Relaxed crystal structures

CaMg2Pt (Cmcm), relaxed in PBE:
{"group": "Cmcm", "cell": {"a": 4.286, "b": 10.569, "c": 8.126}, "sites": [["Ca", "4c", 0, 0.0568, 0.25], ["Pt", "4c", 0, 0.7681, 0.25], ["Mg", "8f", 0, 0.3422, 0.0585]]}

Ca4Rh5Pt3 (R-3m), relaxed in PBE:
{"group": "R-3m", "cell": {"a": 5.387, "c": 26.367}, "sites": [["Ca", "6c", 0, 0, 0.0639], ["Ca", "6c", 0, 0, 0.4383], ["Pt", "9e", 0.5, 0, 0], ["Rh", "9d", 0.5, 0, 0.5], ["Rh", "6c", 0, 0, 0.2485]]}

CaY2Pt (Pnma), relaxed in PBE:
{"group": "Pnma", "cell": {"a": 7.356, "b": 9.554, "c": 6.5}, "sites": [["Ca", "4c", 0.0302, 0.25, 0.8704], ["Y", "8d", 0.1758, 0.0614, 0.3263], ["Pt", "4c", 0.8887, 0.25, 0.4284]]}

CaNi2Pt (R-3m), relaxed in PBE:
{"group": "R-3m", "cell": {"a": 5.111, "c": 25.531}, "sites": [["Ca", "3a", 0, 0, 0], ["Ca", "6c", 0, 0, 0.1397], ["Pt", "3b", 0, 0, 0.5], ["Pt", "6c", 0, 0, 0.332], ["Ni", "18h", 0.4998, 0.5002, 0.0824]]}

Ca4LaPt2 (C2/c), relaxed in PBE:
{"group": "C2/c", "cell": {"a": 16.551, "b": 6.796, "c": 7.632, "beta": 97.71}, "sites": [["Ca", "8f", 0.0912, 0.1006, 0.4149], ["Ca", "8f", 0.2189, 0.5777, 0.3208], ["La", "4e", 0, 0.571, 0.25], ["Pt", "8f", 0.1066, 0.2965, 0.0784]]}
